Relaxed surfaces of Rb2HfO3 (Cmcm)

Miller indices refer to the conventional cell with roughly a = 10.8 Å, b = 7.4 Å, c = 5.9 Å. A slab's termination, or an adsorbate's site, needn't be the most stable one. Unless it was free, the lattice is the bulk crystal's, which may come from another functional.

A (110) slab (4 Hf, 12 O and 8 Rb atoms), relaxed in r2SCAN with the first 6 atoms held:
24
Lattice="5.833 0 0 0 6.5197 0 0 0 27.8392" pbc="T T F"
Rb 4.375 3.797 12.066
O 1.458 5.296 12.962
Rb 1.458 2.605 13.795
Rb 4.375 0.145 14.044
O 4.375 3.974 14.878
Rb 1.458 5.473 15.773
Rb 4.375 4.491 8.126
O 4.375 1.974 9.001
Rb 1.458 3.045 9.803
O 2.946 5.662 10.132
O 5.804 5.662 10.132
Hf 4.375 0.661 10.389
Hf 1.458 6.357 11.38
O 0.012 1.318 11.667
O 2.904 1.318 11.667
O 2.929 1.433 16.172
O 5.821 1.433 16.172
Hf 4.375 2.913 16.459
Hf 1.458 2.09 17.45
O 0.029 3.608 17.708
O 2.887 3.608 17.708
Rb 4.375 6.225 18.036
O 1.458 0.777 18.839
Rb 1.458 4.779 19.713

A (100) slab (4 Hf, 12 O and 8 Rb atoms), relaxed in r2SCAN:
24
Lattice="5.833 0 0 0 7.4022 0 0 0 24.7508" pbc="T T F"
Rb 4.375 1.288 7.983
Rb 1.458 6.114 7.983
O 0 3.701 8.398
O 2.917 3.701 8.398
O 1.458 1.12 9.605
O 4.375 6.283 9.605
Hf 1.458 3.035 9.674
Hf 4.375 4.367 9.674
O 0 3.701 11.026
O 2.917 3.701 11.026
Rb 4.375 1.038 11.448
Rb 1.458 6.364 11.448
Rb 1.458 2.663 13.303
Rb 4.375 4.739 13.303
O 0 0 13.725
O 2.917 0 13.725
Hf 4.375 0.666 15.077
O 4.375 2.581 15.146
O 1.458 4.821 15.146
Hf 1.458 6.736 15.077
O 0 0 16.353
O 2.917 0 16.353
Rb 1.458 2.413 16.767
Rb 4.375 4.989 16.767

A (311) slab (8 Hf, 24 O and 16 Rb atoms), relaxed in r2SCAN:
48
Lattice="8.7481 0 0 0.7576 9.3938 0 0 0 26.4595" pbc="T T F"
O 8 1.736 8.047
Rb 0.778 6.26 8.381
O 4.71 0.445 8.472
Rb 4.386 3.347 8.738
Hf 6.607 0.56 8.854
Rb 1.95 0.605 9.122
O 7.178 4.768 9.059
Rb 5.459 6.898 9.222
O 1.372 3.547 9.291
Hf 8.117 3.185 9.526
O 8.049 8.276 9.491
O 6.637 1.862 10.343
O 3.289 5.375 10.562
Hf 1.908 3.984 11.257
O 8.647 3.508 11.5
O 2.702 8.385 11.546
Rb 8.04 6.514 11.585
Rb 4.616 0.346 11.695
O 2.955 2.552 11.939
Rb 8.438 0.549 12.13
Rb 5.7 3.719 12.228
Hf 3.295 6.687 12.179
O 5.335 6.725 12.229
O 1.752 5.411 12.749
O 7.219 8.353 13.711
Rb 2.513 0.651 14.231
O 3.636 7.039 14.231
Rb 8.524 3.822 14.329
Hf 5.677 7.077 14.281
O 5.259 1.818 14.521
Rb 3.597 4.025 14.765
O 6.269 5.379 14.913
Rb 0.931 7.251 14.874
O 8.314 0.863 14.96
Hf 6.305 0.387 15.203
O 5.683 8.39 15.897
O 1.576 2.508 16.117
Hf 0.096 1.185 16.934
O 0.922 5.488 16.969
O 6.842 0.823 17.168
Rb 3.512 6.866 17.237
Rb 6.264 3.766 17.337
O 1.793 8.997 17.401
Hf 1.607 3.811 17.606
Rb 3.827 1.024 17.721
O 3.503 3.926 17.988
Rb 8.193 7.505 18.078
O 0.213 2.635 18.413
